Relaxed structures from a DFT study of the reaction SiH3Cl(g) → SiH2Cl* + H* (dissociative adsorption) at the two atoms of the upper terrace's last dimer (bare Si and bare Si) on clean Si(001)-2×1 with rebonded SB steps

They can include metastable forms and reference structures, such as a clean host or a free molecule. Learned potentials proposed many of the starting structures, and made any amorphous part.

A slab (ClH67Si205), relaxed in r2SCAN+rVV10 with the first 128 atoms held:
273
Lattice="15.3748 0 0 0 30.7495 0 0 0 25" pbc="T T F"
H 1.922 0.789 6
H 5.766 0.789 6
H 9.609 0.789 6
H 13.453 0.789 6
H 1.922 3.055 6
H 5.766 3.055 6
H 9.609 3.055 6
H 13.453 3.055 6
H 1.922 4.633 6
H 5.766 4.633 6
H 9.609 4.633 6
H 13.453 4.633 6
H 1.922 6.899 6
H 5.766 6.899 6
H 9.609 6.899 6
H 13.453 6.899 6
H 1.922 8.476 6
H 5.766 8.476 6
H 9.609 8.476 6
H 13.453 8.476 6
H 1.922 10.742 6
H 5.766 10.742 6
H 9.609 10.742 6
H 13.453 10.742 6
H 1.922 12.32 6
H 5.766 12.32 6
H 9.609 12.32 6
H 13.453 12.32 6
H 1.922 14.586 6
H 5.766 14.586 6
H 9.609 14.586 6
H 13.453 14.586 6
H 1.922 16.164 6
H 5.766 16.164 6
H 9.609 16.164 6
H 13.453 16.164 6
H 1.922 18.43 6
H 5.766 18.43 6
H 9.609 18.43 6
H 13.453 18.43 6
H 1.922 20.007 6
H 5.766 20.007 6
H 9.609 20.007 6
H 13.453 20.007 6
H 1.922 22.273 6
H 5.766 22.273 6
H 9.609 22.273 6
H 13.453 22.273 6
H 1.922 23.851 6
H 5.766 23.851 6
H 9.609 23.851 6
H 13.453 23.851 6
H 1.922 26.117 6
H 5.766 26.117 6
H 9.609 26.117 6
H 13.453 26.117 6
H 1.922 27.695 6
H 5.766 27.695 6
H 9.609 27.695 6
H 13.453 27.695 6
H 1.922 29.961 6
H 5.766 29.961 6
H 9.609 29.961 6
H 13.453 29.961 6
Si 1.922 1.922 6.968
Si 5.766 1.922 6.968
Si 9.609 1.922 6.968
Si 13.453 1.922 6.968
Si 1.922 5.766 6.968
Si 5.766 5.766 6.968
Si 9.609 5.766 6.968
Si 13.453 5.766 6.968
Si 1.922 9.609 6.968
Si 5.766 9.609 6.968
Si 9.609 9.609 6.968
Si 13.453 9.609 6.968
Si 1.922 13.453 6.968
Si 5.766 13.453 6.968
Si 9.609 13.453 6.968
Si 13.453 13.453 6.968
Si 1.922 17.297 6.968
Si 5.766 17.297 6.968
Si 9.609 17.297 6.968
Si 13.453 17.297 6.968
Si 1.922 21.14 6.968
Si 5.766 21.14 6.968
Si 9.609 21.14 6.968
Si 13.453 21.14 6.968
Si 1.922 24.984 6.968
Si 5.766 24.984 6.968
Si 9.609 24.984 6.968
Si 13.453 24.984 6.968
Si 1.922 28.828 6.968
Si 5.766 28.828 6.968
Si 9.609 28.828 6.968
Si 13.453 28.828 6.968
Si 0 1.922 8.327
Si 3.844 1.922 8.327
Si 7.687 1.922 8.327
Si 11.531 1.922 8.327
Si 0 5.766 8.327
Si 3.844 5.766 8.327
Si 7.687 5.766 8.327
Si 11.531 5.766 8.327
Si 0 9.609 8.327
Si 3.844 9.609 8.327
Si 7.687 9.609 8.327
Si 11.531 9.609 8.327
Si 0 13.453 8.327
Si 3.844 13.453 8.327
Si 7.687 13.453 8.327
Si 11.531 13.453 8.327
Si 0 17.297 8.327
Si 3.844 17.297 8.327
Si 7.687 17.297 8.327
Si 11.531 17.297 8.327
Si 0 21.14 8.327
Si 3.844 21.14 8.327
Si 7.687 21.14 8.327
Si 11.531 21.14 8.327
Si 0 24.984 8.327
Si 3.844 24.984 8.327
Si 7.687 24.984 8.327
Si 11.531 24.984 8.327
Si 0 28.828 8.327
Si 3.844 28.828 8.327
Si 7.687 28.828 8.327
Si 11.531 28.828 8.327
Si -0.001 3.834 9.616
Si 7.687 3.834 9.615
Si 3.843 3.854 9.615
Si 11.529 3.854 9.615
Si 0.012 11.53 9.619
Si 3.891 11.514 9.618
Si 7.698 11.529 9.617
Si 11.578 11.514 9.618
Si 0.012 26.907 9.618
Si 3.89 26.923 9.619
Si 7.7 26.908 9.618
Si 11.577 26.923 9.619
Si 3.851 15.376 9.673
Si 7.65 15.373 9.668
Si 11.54 15.377 9.673
Si 15.341 15.375 9.671
Si 3.875 19.218 9.717
Si 7.655 19.219 9.709
Si 11.561 19.218 9.716
Si 15.343 19.218 9.711
Si 3.852 23.061 9.673
Si 7.653 23.063 9.671
Si 11.539 23.06 9.675
Si 15.339 23.062 9.673
Si 3.841 7.71 9.782
Si 7.685 7.705 9.795
Si 11.527 7.709 9.781
Si 15.371 7.705 9.795
Si 3.84 30.737 9.793
Si 7.685 30.724 9.783
Si 11.527 30.737 9.793
Si 15.372 30.724 9.784
Si 1.921 3.845 10.939
Si 5.765 3.844 10.938
Si 9.608 3.845 10.939
Si 13.45 3.845 10.939
Si 1.956 11.494 10.887
Si 9.64 11.488 10.883
Si 1.953 26.946 10.886
Si 9.641 26.944 10.886
Si 5.802 11.571 10.973
Si 13.489 11.569 10.972
Si 1.905 15.359 10.964
Si 9.591 15.359 10.956
Si 1.916 19.217 11.013
Si 9.603 19.217 11.008
Si 1.906 23.079 10.965
Si 9.592 23.078 10.966
Si 5.803 26.868 10.971
Si 13.49 26.865 10.971
Si 5.746 15.407 11.076
Si 13.436 15.411 11.078
Si 5.748 23.028 11.077
Si 13.434 23.025 11.082
Si 1.922 7.737 11.227
Si 9.609 7.738 11.228
Si 5.757 7.751 11.228
Si 13.443 7.753 11.228
Si 5.771 19.214 11.186
Si 13.455 19.217 11.186
Si 1.911 30.702 11.228
Si 5.768 30.688 11.226
Si 9.598 30.703 11.229
Si 13.455 30.688 11.227
Si 1.925 13.39 12.204
Si 9.604 13.388 12.188
Si 1.928 25.05 12.203
Si 9.613 25.049 12.203
Si 1.901 17.266 12.317
Si 9.578 17.267 12.306
Si 1.904 21.169 12.315
Si 9.589 21.165 12.315
Si 5.74 13.453 12.36
Si 13.418 13.454 12.355
Si 5.735 24.985 12.357
Si 13.42 24.983 12.36
Si 1.814 2.011 12.457
Si 5.867 2.004 12.454
Si 9.499 2.012 12.458
Si 13.55 2.004 12.454
Si 2.029 5.68 12.457
Si 5.656 5.686 12.454
Si 9.716 5.68 12.456
Si 13.341 5.688 12.454
Si 2.004 9.795 12.538
Si 9.697 9.796 12.539
Si 1.999 28.644 12.538
Si 9.685 28.644 12.537
Si 5.659 9.813 12.556
Si 13.334 9.814 12.558
Si 5.78 17.247 12.558
Si 13.461 17.254 12.56
Si 5.776 21.182 12.554
Si 13.461 21.178 12.563
Si 5.662 28.628 12.553
Si 13.349 28.625 12.552
Si 3.842 2.903 13.192
Si 11.527 2.905 13.193
Si 7.684 4.788 13.186
Si 15.37 4.794 13.186
Si 7.685 10.713 13.338
Si 15.364 10.701 13.341
Si 7.68 27.733 13.349
Si 15.369 27.732 13.348
Si 3.805 12.936 13.615
Si 11.47 12.948 13.59
Si 0.034 13.159 13.568
Si 7.732 13.173 13.575
Si 0.038 25.277 13.571
Si 7.724 25.277 13.572
Si 3.802 25.504 13.613
Si 11.486 25.499 13.615
Si 0.105 17.098 13.841
Si 3.749 17.117 13.798
Si 7.795 17.058 13.838
Si 11.416 17.121 13.778
Si 0.107 21.333 13.838
Si 3.748 21.309 13.798
Si 7.79 21.34 13.834
Si 11.428 21.297 13.802
Si 7.681 2.56 13.906
Si 15.368 2.566 13.895
Si 3.844 5.132 13.906
Si 11.53 5.135 13.908
Si 3.813 10.448 13.988
Si 11.495 10.451 14.006
Si 3.814 27.996 13.985
Si 11.5 27.991 13.98
Si 2.869 14.941 14.41
Si 2.879 23.49 14.407
Si 10.559 23.483 14.407
Si 10.57 14.946 14.476
Si 2.917 19.213 14.543
Si 10.611 19.204 14.572
Si 8.385 19.201 14.741
Si 0.696 19.216 14.807
Si 0.643 15.016 15.036
Si 0.656 23.413 15.019
Si 8.337 23.415 15.025
Si 8.313 15 15.104
H 13.379 12.76 16.079
Cl 12.05 15.167 16.994
H 11.203 12.413 17.141
Si 12.485 13.14 17.193
H 13.158 12.988 18.498

A slab (ClH67Si205), relaxed in r2SCAN+rVV10 with the first 128 atoms held:
273
Lattice="15.3748 0 0 0 30.7495 0 0 0 25" pbc="T T F"
H 1.922 0.789 6
H 5.766 0.789 6
H 9.609 0.789 6
H 13.453 0.789 6
H 1.922 3.055 6
H 5.766 3.055 6
H 9.609 3.055 6
H 13.453 3.055 6
H 1.922 4.633 6
H 5.766 4.633 6
H 9.609 4.633 6
H 13.453 4.633 6
H 1.922 6.899 6
H 5.766 6.899 6
H 9.609 6.899 6
H 13.453 6.899 6
H 1.922 8.476 6
H 5.766 8.476 6
H 9.609 8.476 6
H 13.453 8.476 6
H 1.922 10.742 6
H 5.766 10.742 6
H 9.609 10.742 6
H 13.453 10.742 6
H 1.922 12.32 6
H 5.766 12.32 6
H 9.609 12.32 6
H 13.453 12.32 6
H 1.922 14.586 6
H 5.766 14.586 6
H 9.609 14.586 6
H 13.453 14.586 6
H 1.922 16.164 6
H 5.766 16.164 6
H 9.609 16.164 6
H 13.453 16.164 6
H 1.922 18.43 6
H 5.766 18.43 6
H 9.609 18.43 6
H 13.453 18.43 6
H 1.922 20.007 6
H 5.766 20.007 6
H 9.609 20.007 6
H 13.453 20.007 6
H 1.922 22.273 6
H 5.766 22.273 6
H 9.609 22.273 6
H 13.453 22.273 6
H 1.922 23.851 6
H 5.766 23.851 6
H 9.609 23.851 6
H 13.453 23.851 6
H 1.922 26.117 6
H 5.766 26.117 6
H 9.609 26.117 6
H 13.453 26.117 6
H 1.922 27.695 6
H 5.766 27.695 6
H 9.609 27.695 6
H 13.453 27.695 6
H 1.922 29.961 6
H 5.766 29.961 6
H 9.609 29.961 6
H 13.453 29.961 6
Si 1.922 1.922 6.968
Si 5.766 1.922 6.968
Si 9.609 1.922 6.968
Si 13.453 1.922 6.968
Si 1.922 5.766 6.968
Si 5.766 5.766 6.968
Si 9.609 5.766 6.968
Si 13.453 5.766 6.968
Si 1.922 9.609 6.968
Si 5.766 9.609 6.968
Si 9.609 9.609 6.968
Si 13.453 9.609 6.968
Si 1.922 13.453 6.968
Si 5.766 13.453 6.968
Si 9.609 13.453 6.968
Si 13.453 13.453 6.968
Si 1.922 17.297 6.968
Si 5.766 17.297 6.968
Si 9.609 17.297 6.968
Si 13.453 17.297 6.968
Si 1.922 21.14 6.968
Si 5.766 21.14 6.968
Si 9.609 21.14 6.968
Si 13.453 21.14 6.968
Si 1.922 24.984 6.968
Si 5.766 24.984 6.968
Si 9.609 24.984 6.968
Si 13.453 24.984 6.968
Si 1.922 28.828 6.968
Si 5.766 28.828 6.968
Si 9.609 28.828 6.968
Si 13.453 28.828 6.968
Si 0 1.922 8.327
Si 3.844 1.922 8.327
Si 7.687 1.922 8.327
Si 11.531 1.922 8.327
Si 0 5.766 8.327
Si 3.844 5.766 8.327
Si 7.687 5.766 8.327
Si 11.531 5.766 8.327
Si 0 9.609 8.327
Si 3.844 9.609 8.327
Si 7.687 9.609 8.327
Si 11.531 9.609 8.327
Si 0 13.453 8.327
Si 3.844 13.453 8.327
Si 7.687 13.453 8.327
Si 11.531 13.453 8.327
Si 0 17.297 8.327
Si 3.844 17.297 8.327
Si 7.687 17.297 8.327
Si 11.531 17.297 8.327
Si 0 21.14 8.327
Si 3.844 21.14 8.327
Si 7.687 21.14 8.327
Si 11.531 21.14 8.327
Si 0 24.984 8.327
Si 3.844 24.984 8.327
Si 7.687 24.984 8.327
Si 11.531 24.984 8.327
Si 0 28.828 8.327
Si 3.844 28.828 8.327
Si 7.687 28.828 8.327
Si 11.531 28.828 8.327
Si -0.001 3.834 9.615
Si 7.686 3.834 9.616
Si 3.842 3.854 9.615
Si 11.529 3.854 9.615
Si 0.008 11.53 9.62
Si 3.89 11.514 9.62
Si 7.692 11.528 9.614
Si 11.575 11.514 9.618
Si 0.013 26.907 9.618
Si 3.891 26.923 9.619
Si 7.701 26.907 9.618
Si 11.578 26.923 9.619
Si 3.851 15.376 9.673
Si 7.652 15.374 9.67
Si 11.541 15.378 9.671
Si 15.341 15.375 9.671
Si 3.876 19.218 9.718
Si 7.657 19.218 9.711
Si 11.563 19.218 9.716
Si 15.344 19.218 9.71
Si 3.85 23.061 9.673
Si 7.65 23.063 9.67
Si 11.537 23.06 9.675
Si 15.339 23.063 9.672
Si 3.84 7.71 9.783
Si 7.685 7.705 9.795
Si 11.527 7.709 9.782
Si 15.37 7.705 9.797
Si 3.84 30.737 9.793
Si 7.685 30.724 9.783
Si 11.527 30.737 9.793
Si 15.372 30.724 9.783
Si 1.92 3.845 10.939
Si 5.763 3.845 10.938
Si 9.608 3.844 10.939
Si 13.451 3.845 10.939
Si 1.952 11.492 10.885
Si 9.632 11.478 10.877
Si 1.954 26.946 10.886
Si 9.643 26.941 10.887
Si 5.802 11.573 10.975
Si 13.485 11.569 10.976
Si 1.906 15.357 10.964
Si 9.594 15.357 10.958
Si 1.917 19.218 11.012
Si 9.606 19.213 11.01
Si 1.905 23.08 10.964
Si 9.588 23.075 10.965
Si 5.804 26.868 10.971
Si 13.49 26.867 10.971
Si 5.746 15.409 11.077
Si 13.436 15.412 11.077
Si 5.746 23.028 11.078
Si 13.433 23.027 11.081
Si 1.921 7.737 11.229
Si 9.61 7.737 11.228
Si 5.757 7.751 11.228
Si 13.441 7.755 11.231
Si 5.772 19.215 11.189
Si 13.457 19.219 11.184
Si 1.91 30.703 11.228
Si 5.768 30.688 11.226
Si 9.598 30.702 11.227
Si 13.455 30.688 11.226
Si 1.924 13.388 12.203
Si 9.611 13.376 12.171
Si 9.612 25.045 12.205
Si 1.926 25.05 12.203
Si 1.901 17.266 12.314
Si 9.582 17.265 12.311
Si 1.901 21.17 12.313
Si 9.587 21.163 12.314
Si 5.741 13.457 12.361
Si 13.414 13.457 12.355
Si 5.734 24.985 12.358
Si 13.421 24.985 12.359
Si 1.811 2.011 12.457
Si 5.865 2.004 12.453
Si 9.499 2.01 12.457
Si 13.553 2.004 12.454
Si 2.027 5.679 12.457
Si 5.655 5.686 12.455
Si 9.715 5.679 12.457
Si 13.342 5.687 12.455
Si 2.002 9.796 12.537
Si 9.701 9.794 12.536
Si 1.999 28.645 12.537
Si 9.686 28.643 12.537
Si 5.658 9.813 12.559
Si 13.33 9.815 12.565
Si 5.779 17.248 12.561
Si 13.463 17.256 12.558
Si 5.773 21.183 12.557
Si 13.463 21.181 12.56
Si 5.661 28.628 12.553
Si 13.349 28.627 12.553
Si 3.84 2.902 13.192
Si 11.528 2.902 13.192
Si 7.683 4.79 13.187
Si 15.37 4.79 13.187
Si 7.688 10.715 13.325
Si 15.361 10.7 13.343
Si 7.681 27.733 13.347
Si 15.368 27.734 13.348
Si 3.802 12.938 13.613
Si 11.461 12.959 13.586
Si 0.031 13.158 13.567
Si 7.743 13.182 13.563
Si 0.037 25.279 13.572
Si 7.724 25.278 13.573
Si 3.801 25.506 13.614
Si 11.487 25.5 13.616
Si 0.105 17.097 13.838
Si 3.744 17.121 13.8
Si 7.796 17.051 13.839
Si 11.421 17.145 13.783
Si 0.106 21.336 13.837
Si 3.743 21.312 13.798
Si 11.428 21.298 13.794
Si 7.788 21.358 13.835
Si 7.68 2.562 13.9
Si 15.368 2.561 13.901
Si 3.842 5.131 13.906
Si 11.53 5.13 13.906
Si 3.811 10.45 13.988
Si 11.491 10.455 14.015
Si 3.813 27.997 13.985
Si 11.5 27.993 13.983
Si 2.866 14.943 14.413
Si 2.875 23.494 14.407
Si 10.565 23.486 14.412
Si 10.596 14.965 14.539
Si 2.912 19.216 14.545
Si 10.649 19.219 14.626
Si 8.42 19.206 14.682
Si 0.69 19.217 14.802
Si 0.64 15.016 15.033
Si 0.652 23.417 15.023
Si 8.34 23.424 15.036
Si 8.302 15.001 15.113
H 11.333 15.05 16.205
H 9.876 16.518 17.524
Si 10.619 15.249 17.562
H 9.848 14.031 17.852
Cl 12.204 15.411 18.851
